Relaxed structures: P-3m1 BaMg2P2(0001) on I-4m2 KGa3(110)

4 cells of BaMg2P2(0001) on 1 of KGa3(110), with [1-210] along [1-11]; the film is strained by +0.4% and −2.7% in the plane and +0.7% along its normal. The learned potential PET-MAD placed the film on the substrate, for up to three pairs of terminations. DFT then relaxed up to 6 Å on each side of the interface, with the rest of the substrate held and the rest of the film rigid, and the same atoms of each slab alone.

The interface (12 Ba, 54 Ga, 18 K, 24 Mg and 24 P atoms), relaxed in r2SCAN+rVV10:
132
Lattice="8.5341 0 0 -4.0594 7.5069 0 0 0 61.44" pbc="T T F"
K -1.432 3.016 6.608
Ga 2.159 7.235 7.493
Ga 2.196 0.124 7.584
Ga 0.026 6.04 7.787
Ga 4.368 1.302 7.907
K 2.415 3.863 8.356
Ga 4.397 7.477 8.508
Ga 5.408 2.884 9.676
Ga -0.919 4.568 9.66
Ga -0.751 1.894 10
Ga 5.257 5.585 9.957
K 2.703 1.007 10.988
K 1.716 6.513 10.958
Ga 4.308 4.159 11.748
Ga 0.166 3.353 11.763
Ga 6.203 2.437 12.195
Ga -1.728 5.07 12.195
K 0 0 13.095
Ga 2.237 3.753 13.095
Ga 5.281 0.891 13.995
Ga -0.807 6.615 13.995
Ga 2.897 1.803 14.433
Ga 1.578 5.704 14.433
K -0.475 2.826 15.28
K 4.949 4.68 15.28
Ga 2.03 0.348 16.127
Ga 2.445 7.159 16.127
Ga 4.569 1.316 16.565
Ga -0.094 6.191 16.565
Ga 0 0 17.465
K 2.237 3.753 17.465
Ga 5.49 2.862 18.364
Ga -1.016 4.645 18.364
Ga -0.659 1.951 18.802
Ga 5.134 5.556 18.802
K 2.712 0.927 19.649
K 1.763 6.58 19.649
Ga 0.208 3.406 20.496
Ga 4.267 4.101 20.496
Ga 6.203 2.437 20.934
Ga -1.728 5.07 20.934
K 0 0 21.834
Ga 2.237 3.753 21.834
Ga 5.281 0.891 22.734
Ga -0.807 6.615 22.734
Ga 2.897 1.803 23.172
Ga 1.578 5.704 23.172
K -0.475 2.826 24.019
K 4.949 4.68 24.019
Ga 2.03 0.348 24.866
Ga 2.445 7.159 24.866
Ga 4.569 1.316 25.304
Ga -0.094 6.191 25.304
Ga 0 0 26.204
K 2.237 3.753 26.204
Ga 5.476 2.896 27.036
Ga -1.018 4.585 27.069
Ga 5.092 5.516 27.532
Ga -0.586 1.992 27.586
K 1.771 6.469 28.344
K 2.673 0.91 28.494
Ga 4.204 4.039 29.293
Ga 6.104 2.24 29.457
Ga 0.166 3.421 29.489
Ga -1.799 5.08 29.56
K 4.346 7.474 30.923
Ga 2.254 3.7 30.953
Ga 5.153 0.619 31.143
Ga -0.938 6.533 31.44
Ga 3.056 1.604 32.138
K 5.72 3.664 32.249
Ga 1.402 5.827 32.178
Mg 5.582 0.863 33.905
Mg 1.162 0.871 34.033
Mg -0.709 4.848 34.019
Mg 3.331 4.672 34.074
P -0.878 2.264 34.641
P 3.386 2.144 34.654
P -2.989 5.893 34.718
P 1.368 5.974 34.865
Ba 5.537 3.426 36.828
Ba 1.245 3.427 36.892
Ba -0.795 7.202 36.893
Ba 3.514 7.235 36.889
P 1.171 0.948 38.989
P 5.438 0.948 38.989
P -0.859 4.702 38.989
P 3.408 4.702 38.989
Mg -0.944 2.209 39.756
Mg 3.323 2.209 39.756
Mg -2.974 5.962 39.756
Mg 1.293 5.962 39.756
Mg 1.184 0.94 41.617
Mg 5.452 0.94 41.617
Mg -0.845 4.693 41.617
Mg 3.422 4.693 41.617
P -0.931 2.201 42.383
P 3.336 2.201 42.383
P -2.961 5.954 42.383
P 1.306 5.954 42.383
Ba 1.239 3.451 44.501
Ba 5.506 3.451 44.501
Ba -0.791 7.205 44.501
Ba 3.476 7.205 44.501
P 1.171 0.948 46.62
P 5.438 0.948 46.62
P -0.859 4.702 46.62
P 3.408 4.702 46.62
Mg -0.944 2.209 47.387
Mg 3.323 2.209 47.387
Mg -2.974 5.962 47.387
Mg 1.293 5.962 47.387
Mg 1.184 0.94 49.247
Mg 5.452 0.94 49.247
Mg -0.845 4.693 49.247
Mg 3.422 4.693 49.247
P -0.931 2.201 50.014
P 3.336 2.201 50.014
P -2.961 5.954 50.014
P 1.306 5.954 50.014
Ba 1.23 3.46 52.115
Ba 5.497 3.46 52.115
Ba -0.799 7.214 52.115
Ba 3.468 7.214 52.115
P 1.159 0.952 54.309
P 5.426 0.952 54.309
P -0.871 4.706 54.309
P 3.396 4.706 54.309
Mg -0.955 2.213 54.884
Mg 3.312 2.213 54.884
Mg -2.984 5.966 54.884
Mg 1.283 5.966 54.884

The strained slab of P-3m1 BaMg2P2(0001) alone (12 Ba, 24 Mg and 24 P atoms), relaxed in r2SCAN+rVV10:
60
Lattice="8.5341 0 0 -4.0594 7.5069 0 0 0 34.56" pbc="T T F"
Mg 1.214 0.89 6.884
Mg 5.481 0.891 6.884
Mg -0.816 4.644 6.884
Mg 3.451 4.644 6.884
P -0.9 2.151 7.468
P 3.365 2.151 7.468
P -2.931 5.905 7.468
P 1.336 5.905 7.468
Ba 1.262 3.406 9.648
Ba 5.529 3.406 9.646
Ba -0.768 7.159 9.647
Ba 3.499 7.159 9.646
P 1.18 0.911 11.767
P 5.448 0.911 11.767
P -0.849 4.664 11.767
P 3.418 4.664 11.767
Mg -0.935 2.171 12.534
Mg 3.333 2.171 12.534
Mg -2.964 5.925 12.534
Mg 1.303 5.925 12.534
Mg 1.194 0.902 14.394
Mg 5.461 0.902 14.394
Mg -0.836 4.656 14.394
Mg 3.431 4.656 14.394
P -0.921 2.163 15.161
P 3.346 2.163 15.161
P -2.951 5.917 15.161
P 1.316 5.917 15.161
Ba 1.248 3.414 17.279
Ba 5.515 3.414 17.279
Ba -0.781 7.167 17.279
Ba 3.486 7.167 17.279
P 1.18 0.911 19.397
P 5.448 0.911 19.397
P -0.849 4.664 19.397
P 3.418 4.664 19.397
Mg -0.935 2.171 20.164
Mg 3.333 2.171 20.164
Mg -2.964 5.925 20.164
Mg 1.303 5.925 20.164
Mg 1.194 0.902 22.025
Mg 5.461 0.902 22.025
Mg -0.836 4.656 22.025
Mg 3.431 4.656 22.025
P -0.921 2.163 22.791
P 3.346 2.163 22.791
P -2.951 5.917 22.791
P 1.316 5.917 22.791
Ba 1.24 3.423 24.893
Ba 5.507 3.423 24.893
Ba -0.79 7.176 24.893
Ba 3.477 7.176 24.893
P 1.169 0.915 27.087
P 5.436 0.915 27.087
P -0.861 4.668 27.087
P 3.406 4.668 27.087
Mg -0.945 2.175 27.661
Mg 3.322 2.175 27.661
Mg -2.974 5.929 27.661
Mg 1.293 5.929 27.661
